Relaxed crystal structures

PtRh2O5 (C2/c), relaxed in HSE06:
{"group": "C2/c", "cell": {"a": 9.918, "b": 5.173, "c": 7.237, "beta": 111.99}, "sites": [["Pt", "4a", 0, 0, 0], ["Rh", "8f", 0.124, 0.4935, 0.2136], ["O", "4e", 0, 0.8148, 0.25], ["O", "8f", 0.0833, 0.3366, 0.4493], ["O", "8f", 0.191, 0.831, 0.637]]}

PtGa2O5 (C2/c), relaxed in HSE06:
{"group": "C2/c", "cell": {"a": 9.966, "b": 5.117, "c": 6.887, "beta": 110.43}, "sites": [["Pt", "4a", 0, 0, 0], ["Ga", "8f", 0.1375, 0.4895, 0.2256], ["O", "4e", 0, 0.7985, 0.25], ["O", "8f", 0.0826, 0.3413, 0.4522], ["O", "8f", 0.1886, 0.8395, 0.6511]]}

PtGa2O5 (C2/m), relaxed in HSE06:
{"group": "C2/m", "cell": {"a": 12.049, "b": 3.074, "c": 10.554, "beta": 92.29}, "sites": [["Ga", "4i", 0.0633, 0, 0.1585], ["Ga", "4i", 0.3224, 0, 0.1021], ["Pt", "4i", 0.7308, 0, 0.3755], ["O", "4i", 0.7918, 0, 0.2046], ["O", "4i", 0.1624, 0, 0.0266], ["O", "4i", 0.482, 0, 0.144], ["O", "4i", 0.1351, 0, 0.3175], ["O", "4i", 0.3219, 0, 0.4447]]}

ZnPt2O5 (C2/m), relaxed in HSE06:
{"group": "C2/m", "cell": {"a": 12.682, "b": 3.136, "c": 10.478, "beta": 92.06}, "sites": [["Zn", "4i", 0.0482, 0, 0.1806], ["Pt", "4i", 0.3246, 0, 0.095], ["Pt", "4i", 0.7396, 0, 0.3751], ["O", "4i", 0.8166, 0, 0.2117], ["O", "4i", 0.1689, 0, 0.0292], ["O", "4i", 0.4748, 0, 0.1401], ["O", "4i", 0.155, 0, 0.3136], ["O", "4i", 0.3215, 0, 0.4515]]}

Ga2HfO5 (C2/m), relaxed in HSE06:
{"group": "C2/m", "cell": {"a": 12.14, "b": 3.137, "c": 10.874, "beta": 92.38}, "sites": [["Ga", "4i", 0.0585, 0, 0.1528], ["Ga", "4i", 0.3226, 0, 0.0973], ["Hf", "4i", 0.7331, 0, 0.3685], ["O", "4i", 0.8023, 0, 0.2015], ["O", "4i", 0.1654, 0, 0.0324], ["O", "4i", 0.4807, 0, 0.1321], ["O", "4i", 0.1298, 0, 0.305], ["O", "4i", 0.32, 0, 0.4441]]}

BePt2O5 (Cmcm), relaxed in HSE06:
{"group": "Cmcm", "cell": {"a": 3.115, "b": 8.862, "c": 12.342}, "sites": [["Be", "4c", 0, 0.5042, 0.25], ["Pt", "8f", 0, 0.2268, 0.3952], ["O", "4c", 0, 0.3309, 0.25], ["O", "8f", 0, 0.596, 0.3559], ["O", "8f", 0, 0.1519, 0.5491]]}

CaPt2O5 (Cmcm), relaxed in HSE06:
{"group": "Cmcm", "cell": {"a": 3.096, "b": 10.078, "c": 12.221}, "sites": [["Ca", "4c", 0, 0.9682, 0.25], ["Pt", "8f", 0, 0.2112, 0.3974], ["O", "4c", 0, 0.2937, 0.25], ["O", "8f", 0, 0.591, 0.3649], ["O", "8f", 0, 0.1689, 0.5608]]}

ZnPt2O5 (Pnma), relaxed in HSE06:
{"group": "Pnma", "cell": {"a": 26.489, "b": 3.105, "c": 4.808}, "sites": [["Zn", "4c", 0.2214, 0.75, 0.5593], ["Pt", "4c", 0.1506, 0.25, 0.0263], ["Pt", "4c", 0.0504, 0.75, 0.0075], ["O", "4c", 0.2164, 0.25, 0.8113], ["O", "4c", 0.1775, 0.75, 0.2381], ["O", "4c", 0.119, 0.75, 0.822], ["O", "4c", 0.0826, 0.25, 0.2079], ["O", "4c", 0.0178, 0.25, 0.8097]]}

ZnPt2O5 (Pmn21), relaxed in HSE06:
{"group": "Pmn2_1", "cell": {"a": 3.133, "b": 11.809, "c": 4.669}, "sites": [["Zn", "2a", 0, 0.9354, 0.254], ["Pt", "2a", 0, 0.2227, 0.2187], ["Pt", "2a", 0, 0.5924, 0.2137], ["O", "2a", 0, 0.0764, -0.0012], ["O", "2a", 0, 0.8366, 0.9311], ["O", "2a", 0, 0.3559, 0.4813], ["O", "2a", 0, 0.7275, 0.4781], ["O", "2a", 0, 0.4604, 0.9455]]}

ZnSn2O5 (Pmn21), relaxed in HSE06:
{"group": "Pmn2_1", "cell": {"a": 3.174, "b": 12.542, "c": 4.795}, "sites": [["Zn", "2a", 0, 0.9431, 0.275], ["Sn", "2a", 0, 0.2157, 0.2517], ["Sn", "2a", 0, 0.5948, 0.2459], ["O", "2a", 0, 0.0738, 0.0171], ["O", "2a", 0, 0.8468, 0.9622], ["O", "2a", 0, 0.339, 0.5368], ["O", "2a", 0, 0.7202, 0.5289], ["O", "2a", 0, 0.4733, 0.9531]]}

ZnPt2O5 (Pmn21), relaxed in PBEsol:
{"group": "Pmn2_1", "cell": {"a": 3.15, "b": 11.721, "c": 4.686}, "sites": [["Zn", "2a", 0, 0.9356, 0.254], ["Pt", "2a", 0, 0.2234, 0.2179], ["Pt", "2a", 0, 0.5925, 0.2104], ["O", "2a", 0, 0.0746, 0.9976], ["O", "2a", 0, 0.834, 0.9354], ["O", "2a", 0, 0.3612, 0.4678], ["O", "2a", 0, 0.732, 0.4694], ["O", "2a", 0, 0.455, 0.9523]]}

ZnPt2O5 (Pmn21), relaxed in HSE06:
{"group": "Pmn2_1", "cell": {"a": 3.135, "b": 24.024, "c": 4.598}, "sites": [["Zn", "2a", 0, 0.0364, 0.2634], ["Zn", "2a", 0, 0.9003, 0.254], ["Pt", "2a", 0, 0.178, 0.2184], ["Pt", "2a", 0, 0.7304, 0.2107], ["Pt", "2a", 0, 0.3617, 0.2125], ["Pt", "2a", 0, 0.5461, 0.212], ["O", "2a", 0, 0.9695, 0.0177], ["O", "2a", 0, 0.1043, 0.0032], ["O", "2a", 0, 0.85, 0.935], ["O", "2a", 0, 0.7973, 0.4754], ["O", "2a", 0, 0.2442, 0.4756], ["O", "2a", 0, 0.2967, 0.9409], ["O", "2a", 0, 0.6654, 0.9421], ["O", "2a", 0, 0.6105, 0.4851], ["O", "2a", 0, 0.4261, 0.4847], ["O", "2a", 0, 0.4818, 0.9387]]}

ZnPt2O5 (Cc), relaxed in HSE06:
{"group": "Cc", "cell": {"a": 10.065, "b": 5.246, "c": 6.958, "beta": 109.34}, "sites": [["Pt", "4a", 0, 0.0122, 0], ["Pt", "4a", 0.1187, 0.4966, 0.2239], ["Zn", "4a", 0.8413, 0.4776, 0.2789], ["O", "4a", 0.0027, 0.8117, 0.2491], ["O", "4a", 0.1107, 0.3086, 0.4749], ["O", "4a", 0.9298, 0.3496, 0.0606], ["O", "4a", 0.1828, 0.8222, 0.6405], ["O", "4a", 0.8101, 0.8555, 0.8643]]}
